Relaxed structures from a DFT study of C on O's site next to N on O's site in HfO2 (P21/c); at a 3-fold site of O

They can include metastable forms, forms that only their symmetry keeps from distorting, and reference structures, such as a clean host or a free molecule. Many lattices were held, and may come from another functional. Learned potentials proposed many of the starting structures, and made any amorphous part.

A supercell with the defect (1 C, 32 Hf, 1 N and 62 O atoms, charge +2, net moment 1 μB), relaxed in r2SCAN:
96
Lattice="1.7293 0 -10.4475 9.3624 0 5.2101 -5.1136 -10.3633 0.0068" pbc="T T T"
Hf 0.354 -2.43 -9.377
Hf -2.803 -10.211 -8.867
O -0.796 -6.169 -8.619
O 1.111 -8.969 -7.89
O 1.039 -3.85 -7.939
O 1.595 -6.473 -7.734
O 1.519 -1.357 -7.701
O -1.789 -9.513 -7.087
O 3.359 -4.323 -7.01
Hf 5.088 -5.372 -6.771
Hf -0.02 -5.415 -6.745
Hf 5.105 -0.125 -6.69
Hf 2.222 -7.962 -6.297
Hf 2.188 -2.815 -6.291
Hf 7.264 -2.808 -6.342
O 3.956 -6.914 -6.059
O 3.926 -1.7 -6.131
O -1.202 -6.913 -6.01
O 0.623 -9.104 -5.318
O 5.828 -9.074 -5.291
O 0.615 -3.939 -5.319
O 5.714 -3.93 -5.35
O 6.264 -6.461 -5.129
O 1.118 -6.443 -5.115
O 1.104 -1.261 -5.099
O 6.223 -1.24 -5.137
O -2.183 -8.644 -4.409
O 2.937 -8.619 -4.407
O 8.016 -3.482 -4.445
O 2.92 -3.423 -4.399
Hf 4.659 -2.372 -4.153
Hf -0.461 -7.554 -4.122
Hf 4.638 -7.51 -4.135
Hf -0.459 -2.397 -4.129
Hf -3.355 -10.157 -3.686
Hf 1.774 -10.155 -3.695
Hf 1.738 -4.96 -3.689
Hf 6.871 -4.994 -3.703
O 3.508 -0.83 -3.459
O -1.655 -6.079 -3.376
O 3.484 -6.005 -3.443
O 8.63 -0.848 -3.444
O 0.198 -9.031 -2.729
O 5.207 -8.996 -2.692
O 0.163 -3.855 -2.704
O 5.304 -3.85 -2.737
O 0.67 -6.515 -2.504
O 5.788 -6.52 -2.517
O 0.678 -1.34 -2.496
O 5.808 -1.345 -2.534
O -2.62 -9.496 -1.757
O 2.477 -9.537 -1.782
O 2.46 -4.355 -1.759
O 7.627 -4.333 -1.832
Hf -0.907 -5.407 -1.512
Hf 4.218 -5.389 -1.537
Hf 4.249 -0.211 -1.55
Hf 9.295 -0.227 -1.484
Hf 1.347 -7.985 -1.111
Hf 6.43 -7.977 -1.072
Hf 1.323 -2.797 -1.096
Hf 6.448 -2.816 -1.121
O 3.109 -1.807 -0.916
O 3.085 -6.94 -0.845
O 8.166 -1.758 -0.823
O -2.091 -6.967 -0.723
O -0.165 -9.098 -0.125
O 4.868 -9.112 -0.094
O -0.238 -3.936 -0.1
O 4.853 -3.902 -0.114
O 0.28 -6.417 0.102
O 5.37 -6.418 0.091
O 0.168 -1.268 0.101
O 5.403 -1.249 0.077
O 2.07 -8.608 0.833
O 7.179 -3.472 0.79
C -2.489 -9.483 0.925
O 2.023 -3.282 0.889
Hf 3.847 -2.395 0.995
Hf -1.179 -7.507 1.099
Hf 3.789 -7.548 1.063
N 2.754 -0.315 1.214
Hf 0.911 -10.134 1.518
Hf 6.02 -4.964 1.514
Hf 0.917 -4.916 1.529
O 2.655 -5.973 1.749
O 7.723 -0.873 1.792
O 4.427 -9.025 2.505
O 4.452 -3.836 2.472
O 4.928 -6.529 2.697
O 4.765 -1.306 2.675
O 1.642 -9.514 3.442
O 6.726 -4.343 3.431
Hf 8.456 -0.235 3.676
Hf 5.534 -7.948 4.046
O 7.258 -1.748 4.371

A supercell with the defect (1 C, 32 Hf, 1 N and 62 O atoms, charge +2, net moment 1 μB), relaxed in HSE06:
96
Lattice="1.7293 0 -10.4475 9.3624 0 5.2101 -5.1136 -10.3633 0.0068" pbc="T T T"
Hf -2.801 -10.211 -8.867
O -0.8 -6.178 -8.604
O 1.124 -8.97 -7.894
O 1.049 -3.848 -7.945
O 1.584 -6.472 -7.727
O 1.514 -1.349 -7.694
O -1.783 -9.502 -7.095
O 3.367 -4.307 -7.026
Hf 5.081 -5.372 -6.772
Hf -0.025 -5.414 -6.744
Hf 5.101 -0.124 -6.686
Hf 2.226 -7.964 -6.296
Hf 2.191 -2.814 -6.29
Hf 7.267 -2.811 -6.343
O 3.919 -1.689 -6.117
O -1.214 -6.895 -5.991
O 3.945 -6.897 -6.041
O 5.723 -3.927 -5.359
O 0.633 -9.103 -5.324
O 5.846 -9.073 -5.294
O 0.626 -3.938 -5.325
O 6.253 -6.461 -5.124
O 1.108 -6.446 -5.107
O 1.092 -1.262 -5.091
O 6.212 -1.241 -5.13
O 8.028 -3.501 -4.466
O -2.174 -8.658 -4.423
O 2.95 -8.637 -4.425
O 2.929 -3.436 -4.415
Hf 4.656 -2.372 -4.154
Hf 9.71 -2.43 -4.168
Hf -0.465 -7.553 -4.12
Hf 4.635 -7.51 -4.135
Hf -0.463 -2.397 -4.129
Hf -3.351 -10.156 -3.685
Hf 1.778 -10.155 -3.694
Hf 1.742 -4.96 -3.69
Hf 6.876 -4.995 -3.704
O -1.665 -6.097 -3.356
O 3.474 -6.023 -3.427
O 8.617 -0.868 -3.424
O 3.499 -0.842 -3.446
O 0.208 -9.033 -2.735
O 5.214 -8.998 -2.698
O 0.173 -3.859 -2.711
O 5.316 -3.853 -2.747
O 0.66 -6.515 -2.496
O 5.779 -6.519 -2.512
O 0.667 -1.339 -2.488
O 5.798 -1.343 -2.528
O 7.639 -4.316 -1.851
O -2.614 -9.484 -1.768
O 2.488 -9.52 -1.799
O 2.471 -4.341 -1.778
Hf 4.243 -0.212 -1.55
Hf -0.91 -5.409 -1.51
Hf 4.215 -5.392 -1.54
Hf 9.292 -0.226 -1.483
Hf 1.349 -7.988 -1.11
Hf 6.436 -7.979 -1.071
Hf 1.329 -2.8 -1.097
Hf 6.454 -2.815 -1.123
O 3.104 -1.798 -0.905
O 3.073 -6.923 -0.828
O 8.155 -1.739 -0.803
O -2.101 -6.96 -0.706
O -0.158 -9.097 -0.129
O 4.878 -9.11 -0.1
O -0.227 -3.935 -0.106
O 4.863 -3.899 -0.124
O 0.267 -6.419 0.111
O 5.359 -6.42 0.097
O 0.154 -1.269 0.11
O 5.396 -1.251 0.082
O 2.082 -8.628 0.814
O 7.19 -3.491 0.77
C -2.484 -9.491 0.938
O 2.036 -3.3 0.871
Hf 3.852 -2.4 0.989
Hf -1.182 -7.506 1.104
Hf 3.784 -7.547 1.061
N 2.748 -0.321 1.221
Hf 0.914 -10.132 1.518
Hf 6.028 -4.965 1.513
Hf 0.918 -4.914 1.531
O 2.642 -5.991 1.767
O 7.71 -0.892 1.812
O 4.437 -9.026 2.499
O 4.465 -3.841 2.463
O 4.917 -6.528 2.703
O 4.75 -1.309 2.681
O 1.656 -9.497 3.423
O 6.738 -4.328 3.413
Hf 8.451 -0.239 3.675
Hf 5.534 -7.944 4.04
O 7.244 -1.731 4.39

A supercell with the defect (1 C, 32 Hf, 1 N and 62 O atoms, charge +2, net moment 1 μB), relaxed in PBEsol:
96
Lattice="1.7293 0 -10.4475 9.3624 0 5.2101 -5.1136 -10.3633 0.0068" pbc="T T T"
Hf 0.357 -2.424 -9.377
Hf -2.802 -10.207 -8.869
O -0.798 -6.164 -8.619
O 1.107 -8.971 -7.89
O 1.041 -3.848 -7.936
O 1.594 -6.475 -7.733
O 1.52 -1.357 -7.705
O -1.785 -9.513 -7.098
O 3.364 -4.321 -7.013
Hf 5.092 -5.378 -6.77
Hf -0.019 -5.419 -6.745
Hf 5.108 -0.129 -6.692
Hf 2.218 -7.966 -6.297
Hf 2.187 -2.82 -6.291
Hf 7.262 -2.813 -6.342
O 3.951 -6.912 -6.056
O 3.922 -1.697 -6.123
O -1.205 -6.914 -6.01
O 0.624 -9.105 -5.316
O 5.825 -9.076 -5.291
O 0.616 -3.94 -5.317
O 5.715 -3.93 -5.347
O 6.261 -6.459 -5.131
O 1.116 -6.442 -5.115
O 1.103 -1.26 -5.101
O 6.223 -1.239 -5.138
O -2.18 -8.646 -4.412
O 2.939 -8.619 -4.408
O 8.019 -3.48 -4.446
O 2.922 -3.424 -4.401
Hf 4.66 -2.366 -4.153
Hf -0.46 -7.548 -4.121
Hf 4.638 -7.505 -4.135
Hf -0.457 -2.392 -4.129
Hf -3.358 -10.152 -3.686
Hf 1.772 -10.149 -3.695
Hf 1.736 -4.955 -3.69
Hf 6.867 -4.987 -3.703
O 3.503 -0.831 -3.454
O -1.658 -6.079 -3.375
O 3.481 -6.005 -3.44
O 8.63 -0.846 -3.443
O 0.198 -9.03 -2.727
O 5.209 -8.994 -2.692
O 0.163 -3.855 -2.702
O 5.304 -3.848 -2.736
O 0.669 -6.515 -2.505
O 5.787 -6.52 -2.518
O 0.675 -1.341 -2.499
O 5.807 -1.345 -2.536
O -2.619 -9.497 -1.755
O 2.48 -9.536 -1.784
O 2.463 -4.353 -1.764
O 7.628 -4.331 -1.833
Hf -0.907 -5.413 -1.51
Hf 4.22 -5.394 -1.537
Hf 4.25 -0.216 -1.547
Hf 9.298 -0.231 -1.485
Hf 1.344 -7.99 -1.11
Hf 6.429 -7.983 -1.075
Hf 1.319 -2.803 -1.098
Hf 6.445 -2.82 -1.121
O 3.103 -1.805 -0.912
O 3.081 -6.938 -0.842
O 8.164 -1.757 -0.821
O -2.095 -6.964 -0.722
O -0.169 -9.1 -0.122
O 4.869 -9.113 -0.094
O -0.239 -3.937 -0.098
O 4.852 -3.902 -0.113
O 0.279 -6.417 0.101
O 5.369 -6.418 0.089
O 0.172 -1.268 0.098
O 5.404 -1.248 0.074
O 2.071 -8.61 0.829
O 7.181 -3.472 0.788
C -2.482 -9.476 0.915
O 2.024 -3.289 0.883
Hf 3.846 -2.39 0.995
Hf -1.183 -7.504 1.099
Hf 3.791 -7.544 1.063
N 2.764 -0.316 1.205
Hf 0.907 -10.129 1.517
Hf 6.017 -4.958 1.514
Hf 0.914 -4.913 1.529
O 2.652 -5.977 1.754
O 7.719 -0.874 1.794
O 4.427 -9.026 2.505
O 4.451 -3.836 2.474
O 4.928 -6.531 2.696
O 4.764 -1.308 2.675
O 1.642 -9.512 3.437
O 6.727 -4.341 3.429
Hf 8.456 -0.239 3.675
Hf 5.532 -7.954 4.05
O 7.256 -1.746 4.375

A supercell with the defect (1 C, 32 Hf, 1 N and 62 O atoms, charge +2, net moment 1 μB), relaxed in RPBE:
96
Lattice="1.7293 0 -10.4475 9.3624 0 5.2101 -5.1136 -10.3633 0.0068" pbc="T T T"
Hf 0.36 -2.429 -9.377
Hf -2.802 -10.21 -8.869
O -0.791 -6.157 -8.643
O 1.088 -8.966 -7.886
O 1.023 -3.852 -7.931
O 1.612 -6.477 -7.744
O 1.532 -1.368 -7.71
O -1.796 -9.529 -7.081
O 3.341 -4.36 -6.978
Hf 5.097 -5.376 -6.77
Hf -0.017 -5.417 -6.746
Hf 5.105 -0.126 -6.695
Hf 2.217 -7.961 -6.298
Hf 2.187 -2.82 -6.29
Hf 7.26 -2.805 -6.341
O 3.942 -1.728 -6.161
O 3.983 -6.954 -6.096
O -1.181 -6.947 -6.04
O 0.61 -9.109 -5.308
O 5.808 -9.075 -5.284
O 0.6 -3.944 -5.309
O 5.701 -3.938 -5.337
O 6.281 -6.462 -5.132
O 1.132 -6.438 -5.124
O 1.12 -1.258 -5.11
O 6.238 -1.239 -5.145
O -2.202 -8.616 -4.383
O 2.911 -8.58 -4.371
O 2.899 -3.392 -4.367
O 7.995 -3.447 -4.408
Hf 4.662 -2.372 -4.153
Hf -0.458 -7.553 -4.123
Hf 4.638 -7.509 -4.135
Hf -0.455 -2.394 -4.13
Hf -3.359 -10.158 -3.687
Hf 1.773 -10.154 -3.696
Hf 1.734 -4.959 -3.687
Hf 6.865 -4.993 -3.7
O 3.506 -5.967 -3.476
O 3.528 -0.801 -3.489
O 8.66 -0.806 -3.483
O -1.634 -6.043 -3.409
O 0.187 -9.026 -2.721
O 5.198 -8.991 -2.683
O 0.149 -3.848 -2.694
O 5.288 -3.846 -2.725
O 0.684 -6.518 -2.513
O 5.799 -6.524 -2.523
O 0.692 -1.342 -2.505
O 5.823 -1.349 -2.543
O 7.604 -4.366 -1.796
O 2.454 -9.574 -1.747
O -2.631 -9.521 -1.738
O 2.436 -4.388 -1.72
Hf 4.255 -0.211 -1.55
Hf -0.906 -5.405 -1.513
Hf 4.219 -5.388 -1.534
Hf 9.299 -0.229 -1.486
Hf 1.347 -7.983 -1.111
Hf 6.427 -7.977 -1.073
Hf 1.318 -2.793 -1.094
Hf 6.443 -2.816 -1.117
O 3.112 -6.979 -0.88
O 3.123 -1.831 -0.942
O 8.191 -1.795 -0.86
O -2.075 -6.983 -0.751
O -0.175 -9.101 -0.122
O 4.855 -9.118 -0.085
O -0.251 -3.938 -0.091
O 4.836 -3.907 -0.102
O 0.295 -6.412 0.091
O 5.385 -6.413 0.083
O 0.184 -1.263 0.088
O 5.414 -1.245 0.07
O 7.155 -3.433 0.827
C -2.499 -9.463 0.903
O 2.042 -8.566 0.873
O 1.994 -3.238 0.928
Hf 3.837 -2.389 1.001
Hf -1.178 -7.508 1.092
Hf 3.793 -7.549 1.064
N 2.76 -0.305 1.187
Hf 0.904 -10.134 1.519
Hf 6.013 -4.96 1.517
Hf 0.919 -4.916 1.528
O 2.685 -5.932 1.71
O 7.747 -0.833 1.756
O 4.412 -9.024 2.515
O 4.435 -3.827 2.484
O 4.944 -6.535 2.69
O 4.777 -1.303 2.665
O 1.609 -9.554 3.479
O 6.7 -4.375 3.466
Hf 8.457 -0.231 3.675
Hf 5.536 -7.956 4.056
O 7.281 -1.784 4.334
